Relaxed structures: amorphous Hf40Zr36Y24 oxide

A learned potential made each cell by melting and quenching, and DFT then relaxed it at 0 K.

A cell of the glass, with its volume free (Hf14O66Y8Zr13), relaxed in r2SCAN+rVV10:
101
Lattice="10.8844 0 0 0 10.8844 0 0 0 10.8844" pbc="T T T"
O 7.642 6.286 0.055
Hf 0.442 4.487 0.158
O 6.882 0.652 0.374
Hf 8.175 2.418 0.534
O 3.931 7.472 0.611
O 9.778 8.885 0.63
O 3.676 1.332 0.717
Hf 1.782 1.61 0.83
O 2.001 8.936 1.039
O 1.768 5.787 1.14
O 6.295 2.722 1.342
O 4.871 9.797 1.264
O 9.278 0.821 1.393
Zr 9.171 6.843 1.417
Hf 8.027 10.031 1.415
O 1.306 3.338 1.744
Zr 0.297 9.765 1.843
Zr 5.281 1.03 1.896
O 5.38 5.273 1.885
O 10.33 5.153 2.083
O 7.719 8.205 2.28
Hf 3.613 8.604 2.391
O 8.513 3.202 2.454
O 1.188 0.729 2.57
O 10.74 7.715 2.638
Hf 6.432 4.038 2.871
O 7.884 5.765 2.878
O 6.827 10.868 2.916
Zr 1.622 4.981 2.953
O 9.697 10.059 3.296
O 2.634 6.852 3.434
Y 9.566 1.369 3.474
O 5.113 2.514 3.498
O 1.863 9.318 3.515
O 4.17 10.655 3.609
O 5.006 7.786 3.723
Hf 9.387 4.717 3.87
Zr 6.994 7.397 3.994
O 3.153 4.504 4.16
Zr 0.91 7.704 4.325
Hf 2.256 0.262 4.375
O 10.614 3.158 4.399
O 0.299 5.73 4.544
O 5.633 4.949 4.629
O 7.907 3.679 4.917
Hf 6.044 10.626 4.857
O 0.264 0.563 5.097
Hf 3.921 6.244 5.071
O 7.509 8.992 5.1
O 2.547 2.107 5.219
O 7.952 0.812 5.257
Hf 4.385 3.157 5.322
O 8.577 6.205 5.271
O 5.101 1.254 5.759
Y 9.438 10.085 5.922
O 5.869 6.884 6.004
O 2.427 7.372 6.019
O 10.763 8.274 5.977
Hf 0.648 2.397 6.079
O 2.447 10.253 6.18
Hf 7.053 5.234 6.3
O 5.313 9.677 6.469
Zr 8.004 2.375 6.587
O 6.09 3.484 6.606
O 3.664 4.755 6.646
Y 10.417 6.046 6.891
O 0.858 4.228 6.968
O 9.859 1.702 7.127
Y 4.002 0.355 7.425
O 8.729 4.319 7.415
Zr 1.602 8.783 7.359
Y 6.527 8.241 7.556
O 1.575 1.759 7.798
O 8.184 9.792 7.829
O 3.998 2.451 7.99
O 6.841 1.728 8.089
O 8.653 6.902 8.13
O 0.036 10.092 8.098
Zr 2.48 3.88 8.272
O 6.496 5.422 8.327
O 0.549 7.441 8.448
Zr 5.613 3.511 8.622
Zr 0.036 1.058 9.026
O 2.796 9.026 8.991
O 5.269 10.6 9.123
Zr 7.292 0.124 9.28
O 5.42 7.756 9.345
Y 9.558 8.536 9.281
Hf 8.347 5.195 9.428
O 1.528 5.197 9.479
O 4.132 4.511 9.571
O 9.002 1.231 9.714
O 7.062 3.648 10.041
O 1.099 2.698 10.095
Zr 4.432 9.154 10.256
Y 1.783 7.238 10.432
O 7.649 9.3 10.373
O 9.474 3.819 10.544
O 10.229 6.365 10.555
O 0.698 0.164 10.792
Y 5.384 5.943 10.778

A cell of the glass, with its volume free (Hf14O64Y8Zr12), relaxed in r2SCAN+rVV10:
98
Lattice="10.679 0 0 0 10.679 0 0 0 10.679" pbc="T T T"
Y 7.383 6.684 0.233
O 0.376 4.715 0.303
Zr 2.537 10.073 0.288
O 5.062 6.452 0.5
O 4.695 0.223 0.626
Zr 6.557 9.944 0.585
Hf 9.635 0.638 0.677
O 7.711 4.534 0.72
O 0.598 7.595 0.79
O 8.674 9.352 0.784
O 0.588 1.943 1.053
Hf 5.04 4.32 1.316
O 8.779 2.458 1.413
O 3.289 2.944 1.715
Hf 9.547 4.417 1.66
O 3.323 8.644 1.741
O 9.05 6.45 1.983
Zr 9.94 8.362 2.026
O 6.278 8.492 1.996
O 2.486 0.304 2.208
O 3.608 5.393 2.415
O 6.559 0.424 2.462
Hf 4.465 1.227 2.45
O 6.178 5.687 2.539
Hf 4.654 7.197 2.453
O 10.2 10.622 2.536
O 5.596 2.919 2.748
O 0.665 3.746 2.931
Hf 0.912 1.546 3.001
Y 7.629 2.177 3.464
O 8.668 4.266 3.534
O 0.743 8.417 3.492
Zr 2.663 4.088 3.554
Hf 2.721 9.415 3.71
O 8.472 8.543 3.768
O 4.547 10.333 3.807
Hf 6.599 9.531 3.924
Y 7.701 6.316 4.035
O 2.846 2.113 4.052
O 3.126 7.4 4.076
O 9.986 1.986 4.247
O 5.776 7.602 4.306
O 1.288 0.09 4.466
O 7.897 0.325 4.664
Y 9.883 10.176 4.84
Zr 10.234 3.997 4.902
O 1.35 5.119 4.889
Hf 1.018 7.112 4.983
O 9.792 6.232 5.18
O 6.233 2.027 5.313
O 3.691 4.463 5.272
Y 4.5 6.594 5.797
O 6.287 4.982 5.895
O 2.967 9.415 5.905
O 6.487 9.59 6.034
Y 2.353 1.026 6.116
O 0.048 8.493 6.126
O 1.032 3.016 6.214
Zr 5.09 3.33 6.285
O 8.903 3.821 6.387
O 2.347 6.825 6.542
Hf 7.226 0.802 6.615
O 9.245 0.773 6.951
O 7.629 6.861 7.02
Zr 2.048 4.728 7.09
O 3.921 1.97 7.216
Zr 9.607 7.235 7.362
Hf 7.473 4.806 7.604
O 1.263 10.605 7.62
O 4.041 4.85 7.664
O 0.262 5.622 7.698
O 4.76 7.617 7.745
Zr 2.423 8.632 7.728
O 6.519 2.839 7.843
Y 10.229 2.798 7.916
Hf 6.58 8.638 7.86
O 8.641 9.045 7.956
O 6.233 0.013 8.248
Zr 10.262 10.187 8.532
O 0.483 8.245 8.599
O 1.549 3.562 8.72
O 8.704 3.886 8.976
O 6.381 5.542 9.118
Y 4.676 1.339 9.18
O 2.468 6.79 9.176
O 3.381 9.597 9.209
Hf 4.351 6.06 9.306
O 9.819 1.339 9.444
O 9.206 6.662 9.43
Hf 0.534 6.475 9.871
O 6.491 8.471 9.863
O 2.689 1.369 10.123
Zr 7.581 2.844 10.26
O 3.59 4.486 10.388
O 0.509 10.148 10.521
O 7.624 0.821 10.562
O 5.629 2.847 10.589
Zr 1.985 3.163 10.673

A cell of the glass, with its volume free (Hf14O64Y8Zr12), relaxed in r2SCAN+rVV10:
98
Lattice="10.7854 0 0 0 10.7854 0 0 0 10.7854" pbc="T T T"
O 6.082 4.565 0.181
O 2.766 9.743 0.375
O 0.806 4.493 0.528
O 7.913 10.325 0.58
O 1.068 1.182 0.667
O 4.261 1.6 0.677
O 0.907 7.607 0.81
O 8.47 7.668 0.79
Hf 9.835 0.726 0.926
O 8.722 4.61 1.013
O 4.891 7.21 1.049
Zr 6.373 0.908 1.072
O 5.304 9.851 1.205
O 3.734 4.374 1.263
Y 10.121 6.237 1.403
Y 2.681 6.439 1.376
O 8.213 1.921 1.459
Zr 6.685 8.216 1.515
Y 2.1 2.791 1.827
Zr 5.504 5.226 2.011
Hf 3.51 9.925 2.307
Hf 8.616 3.501 2.674
O 10.117 0.183 2.821
O 6.498 3.708 2.91
O 1.178 5.855 2.937
O 6.881 6.591 2.853
O 2.538 8.275 2.864
O 10.542 2.907 2.992
O 10.183 7.739 3.039
O 2.892 0.804 3.1
O 7.41 9.284 3.089
O 6.194 1.038 3.185
O 4.113 6.01 3.4
O 9.307 5.224 3.629
Hf 9.335 9.354 3.696
O 4.776 9.132 3.849
O 2.071 3.333 4.038
Zr 1.117 7.582 4.163
Hf 0.488 4.498 4.331
O 8.326 2.654 4.618
Zr 6.273 10.227 4.615
Hf 6.258 2.611 4.67
Hf 7.863 6.312 4.718
Zr 4.369 7.264 4.857
Y 10.238 1.442 4.957
O 0.283 9.282 4.961
Y 3.11 1.749 5.072
O 8.48 10.704 5.092
O 8.682 8.1 5.267
O 4.543 3.414 5.36
O 5.158 0.908 5.49
O 6.898 4.646 5.452
O 0.726 6.146 5.621
O 6.235 7.317 5.572
O 2.685 8.218 5.64
O 10.467 3.521 5.845
O 1.496 0.66 5.979
O 8.962 5.75 6.406
O 4.261 5.88 6.505
Hf 8.517 3.731 6.632
O 6.48 9.793 6.634
Hf 1.478 9.572 6.685
O 6.746 2.552 6.782
Hf 8.462 9.47 6.765
O 9.258 1.778 7.105
Hf 5.215 4.059 7.162
O 10.374 9.871 7.421
Hf 10.482 6.176 7.685
Y 6.347 6.962 7.847
O 1.239 7.665 7.821
Y 6.032 0.799 8.015
O 8.289 7.868 7.982
O 6.933 4.753 8.145
Zr 3.011 6.41 8.061
O 4.451 7.958 8.161
O 4.513 2.503 8.267
O 1.351 5.086 8.317
Hf 10.061 0.791 8.548
O 9.656 4.393 8.535
O 8.13 10.533 8.605
O 1.088 1.662 8.681
O 2.016 10.002 8.653
O 4.243 4.99 8.88
O 4.513 10.642 9.309
O 10.149 7.283 9.479
Zr 0.683 3.561 9.569
Zr 2.631 0.797 9.947
Zr 1.049 8.473 9.869
Zr 8.545 8.781 9.87
Y 7.94 3.736 10.026
O 2.846 7.296 9.97
O 6.479 8.293 9.962
Zr 4.438 8.762 10.041
O 6.438 2.045 10.073
O 9.675 2.133 10.072
O 2.584 2.925 10.163
Hf 4.591 3.351 10.248
O 10.298 10.04 10.243

A cell of the glass, with its volume free (Hf13O64Y8Zr13), relaxed in r2SCAN+rVV10:
98
Lattice="10.6803 0 0 0 10.6803 0 0 0 10.6803" pbc="T T T"
Y 4.882 1.975 0.109
O 1.559 10.404 0.196
Zr 8.413 10.671 0.237
Hf 0.924 1.704 0.271
O 10.541 3.454 0.607
O 5.488 5.633 0.594
Hf 6.55 7.344 0.728
Hf 0.483 7.948 0.834
O 2.728 5.238 0.878
Y 3.35 9.337 1.247
O 7.061 2.463 1.318
O 8.246 4.724 1.305
O 9.649 9.09 1.35
O 9.896 1.03 1.357
O 10.643 6.084 1.429
O 1.995 2.447 1.763
O 4.518 3.157 1.907
Zr 8.921 2.799 1.974
Hf 6.117 4.3 2.05
O 4.461 0.368 2.237
Zr 1.512 4.501 2.153
O 7.511 10.485 2.157
O 7.53 6.926 2.409
O 1.696 8.442 2.424
O 5.464 8.364 2.583
Zr 9.103 5.749 3.016
O 10.31 4.03 3.228
Zr 3.395 1.957 3.278
Zr 5.986 10.191 3.308
Y 9.847 10.24 3.254
O 5.289 5.573 3.424
O 7.594 3.949 3.506
O 2.219 5.879 3.582
O 9.119 1.671 3.829
O 10.267 7.221 3.758
O 1.285 0.898 3.903
O 2.201 3.431 4.055
Hf 6.326 7.101 4.161
O 4.925 2.921 4.477
Zr 1.593 7.503 4.515
O 8.084 9.194 4.564
Zr 0.296 2.643 4.804
O 8.122 6.331 4.797
O 3.694 0.701 4.89
O 6.469 0.778 4.915
Zr 7.527 2.589 4.989
Y 3.75 4.883 5.022
O 0.285 9.22 5.012
O 5.665 8.839 5.239
O 2.94 8.864 5.261
Hf 9.366 7.809 5.564
O 9.157 3.495 5.693
Zr 1.877 10.568 5.67
O 5.554 6.26 5.92
O 0.228 1.144 6.208
O 0.248 6.656 6.228
Zr 4.661 1.876 6.301
O 0.872 3.875 6.298
O 2.843 6.636 6.26
Hf 7.179 10.056 6.313
O 6.517 3.104 6.673
Hf 4.407 7.838 6.691
O 8.274 1.05 6.899
O 3.866 3.642 6.86
Hf 9.822 4.884 6.962
O 9.01 9.229 7.031
O 2.884 1.156 7.229
O 8.603 6.61 7.294
O 5.779 0.536 7.558
O 1.135 9.718 7.723
O 6.623 8.689 7.751
Zr 10.024 0.375 7.904
Y 6.347 5.199 7.914
Y 2.092 3.433 8.142
O 3.82 9.248 8.067
Y 1.374 6.999 8.198
O 8.388 4.082 8.345
O 4.881 6.723 8.443
Zr 7.298 2.175 8.495
O 0.276 4.928 8.568
O 2.712 5.422 8.843
Hf 8.502 8.054 8.797
Hf 2.468 0.084 8.914
O 0.765 1.468 8.883
Hf 5.547 9.676 9.219
O 5.821 3.324 9.272
O 9.474 9.75 9.438
O 8.956 1.525 9.496
O 10.248 7.284 9.643
O 7.596 6.48 9.821
O 2.808 2.138 9.901
O 6.598 0.659 9.953
Y 9.477 5.139 10.191
Hf 3.742 6.323 10.224
O 4.089 10.639 10.211
O 2.23 7.766 10.315
O 7.252 8.939 10.327
O 4.825 8.175 10.678

A cell of the glass, with its volume free (Hf14O64Y8Zr12), relaxed in r2SCAN+rVV10:
98
Lattice="10.952 0 0 0 10.952 0 0 0 10.952" pbc="T T T"
O 7.913 2.586 0.034
Zr 8.251 4.758 0.101
O 2.542 5.976 0.142
Hf 0.704 4.887 0.191
O 9.992 1.184 1.028
O 1.868 8.491 1.059
O 1.365 3.383 1.234
O 6.405 7.976 1.342
O 9.975 4.987 1.386
O 10.318 8.144 1.463
Hf 8.396 8.495 1.454
O 1.694 0.883 1.58
Hf 8.128 1.362 1.588
Hf 3.501 7.158 1.585
Zr 2.916 10.254 1.558
Zr 5.165 3.758 1.746
O 7.153 4.714 1.802
O 4.703 5.705 2.071
O 7.752 10.348 2.184
Zr 0.155 2.159 2.308
O 6.363 2.158 2.456
O 4.207 8.757 2.499
O 4.232 0.331 2.665
O 3.608 3.069 2.717
O 2.041 6.606 2.906
O 8.376 6.945 2.894
Hf 0.631 8.104 2.914
O 8.901 2.548 3.019
Hf 9.487 5.253 3.32
Y 6.322 6.514 3.32
Y 5.849 10.015 3.301
O 1.831 9.691 3.413
O 0.105 3.859 3.779
O 0.168 1.121 3.99
Hf 3.804 1.656 4.084
O 10.743 6.541 4.142
O 5.758 4.443 4.159
Zr 7.177 2.906 4.281
O 10.47 9.069 4.447
O 6.042 8.342 4.625
Y 1.711 5.145 4.658
O 5.607 1.135 4.8
O 8.5 4.44 4.888
Hf 0.88 10.54 5.013
O 3.503 3.222 5.364
O 2.597 0.784 5.491
O 8.111 1.601 5.526
Y 10.189 2.47 5.539
O 3.54 6.109 5.472
O 8.311 7.289 5.884
Zr 4.825 4.662 6.066
Zr 10.248 7.745 6.075
O 6.429 3.314 6.43
O 0.923 6.414 6.375
O 1.183 3.46 6.502
O 0.025 0.634 6.571
Hf 6.546 8.182 6.585
O 1.055 9.138 6.554
Hf 6.427 1.25 6.742
O 6.013 6.162 6.751
Y 2.851 7.752 6.805
O 7.034 10.218 6.861
Hf 2.693 2.236 7.076
Y 7.973 5.153 7.099
O 9.58 3.475 7.442
O 4.729 8.753 7.433
O 4.513 0.991 7.606
O 3.87 3.871 7.835
O 9.709 6.399 7.841
O 9.623 9.165 7.755
Y 0.415 4.908 8.019
Zr 0.477 10.492 8.257
O 7.356 1.327 8.518
O 7.411 7.997 8.533
O 1.882 1.157 8.639
O 2.697 6.522 8.565
O 2.444 9.344 8.643
Zr 8.009 10.276 8.731
Zr 4.23 10.334 8.875
O 9.76 0.611 9.049
Hf 8.93 2.525 9.125
O 7.732 4.34 9.138
Zr 9.583 7.728 9.416
O 1.805 3.978 9.583
Hf 3.743 4.997 9.552
O 6.043 9.936 9.633
O 0.239 9.02 9.735
O 5.427 5.995 9.939
O 0.292 6.516 9.917
O 10.172 3.937 10.049
Hf 1.935 7.875 10.008
Zr 6.118 7.84 10.249
O 8.487 9.317 10.511
O 4.026 8.217 10.629
O 3.572 0.12 10.708
Y 2.478 2.064 10.748
O 8.278 6.808 10.809
O 4.258 3.47 10.889

A cell of the glass, with its volume free (Hf14O67Y10Zr12), relaxed in r2SCAN+rVV10:
103
Lattice="10.9346 0 0 0 10.9346 0 0 0 10.9346" pbc="T T T"
Y 4.47 6.678 0.027
O 8.297 5.153 0.201
O 7.615 10.132 0.223
Zr 10.112 3.915 0.273
O 3.15 8.96 0.535
O 2.811 0.969 0.65
O 1.304 3.375 0.651
Zr 9.486 10.831 0.747
Y 1.084 8.035 0.76
Y 6.067 0.655 0.899
O 2.586 6.39 1.13
O 7.704 7.367 1.098
O 10.303 1.785 1.183
O 5.752 5.172 1.418
O 0.623 10.456 1.397
O 3.441 3.473 1.706
Hf 1.244 1.558 1.836
O 0.052 5.253 1.807
O 5.386 9.934 1.997
O 8.053 0.529 2.154
Hf 1.994 4.854 2.199
Zr 7.621 5.648 2.184
O 9.513 9.274 2.194
O 6.298 2.339 2.373
O 8.882 3.882 2.367
Y 7.279 9.057 2.467
Y 3.502 9.344 2.808
Zr 5.032 3.749 2.905
O 1.336 8.397 3.227
O 9.256 6.394 3.327
Zr 8.141 2.125 3.379
O 0.924 3.166 3.425
Hf 10.875 9.908 3.451
O 6.916 7.085 3.576
O 1.208 0.63 3.69
O 3.777 5.338 3.729
Hf 10.342 4.75 3.817
O 6.585 4.568 4.011
O 1.331 5.607 4.148
O 4.58 8.087 4.145
O 9.615 0.551 4.291
O 3.748 2.833 4.271
O 3.871 10.688 4.4
O 7.71 9.208 4.722
O 9.452 3.205 4.763
Zr 5.336 6.401 4.818
Hf 8.583 7.379 4.923
O 10.317 8.661 4.975
O 7.182 1.819 5.125
Hf 0.076 1.848 5.155
Hf 0.944 7.402 5.243
Hf 2.715 4.398 5.407
Hf 3.447 1.307 5.465
O 10.181 6.026 5.626
O 2.471 8.464 5.88
O 7.265 6.26 6.022
O 4.733 4.788 6.112
Y 4.624 9.373 6.086
Y 8.173 10.861 6.052
Y 6.924 3.784 6.193
O 1.642 0.988 6.256
O 0.788 3.514 6.312
O 4.853 0.66 6.685
O 4.897 7.259 6.717
O 3.206 2.976 6.845
O 2.333 5.837 6.782
O 10.018 1.227 6.891
O 0.443 7.81 7.395
O 6.483 9.315 7.356
O 8.577 3.781 7.625
O 8.967 9.468 7.676
Y 10.374 5.188 7.781
Zr 6.717 7.261 7.796
Zr 2.456 7.803 7.867
Hf 1.512 2.205 7.973
O 7.311 0.977 8.079
O 5.689 3.355 8.119
Hf 4.011 4.863 8.161
O 3.559 9.492 8.183
O 8.66 6.53 8.319
Hf 5.275 1.391 8.493
Zr 9.097 2.069 8.583
Zr 10.713 9.572 8.664
O 1.084 0.231 8.924
O 5.853 5.855 8.944
O 3.255 1.414 9.014
O 2.372 3.819 8.98
O 10.829 3.034 9.09
O 3.357 6.577 9.133
Hf 7.423 10.023 9.133
O 9.406 0.131 9.604
O 7.137 8.084 9.625
O 1.523 8.717 9.577
O 5.476 10.707 9.722
Zr 2.867 10.355 9.886
O 10.509 5.659 10.038
Y 6.554 4.063 10.183
O 4.328 4.569 10.286
Hf 8.812 6.971 10.286
O 8.419 2.721 10.397
O 10.052 8.619 10.44
O 5.298 2.251 10.507
Zr 3.23 2.915 10.632
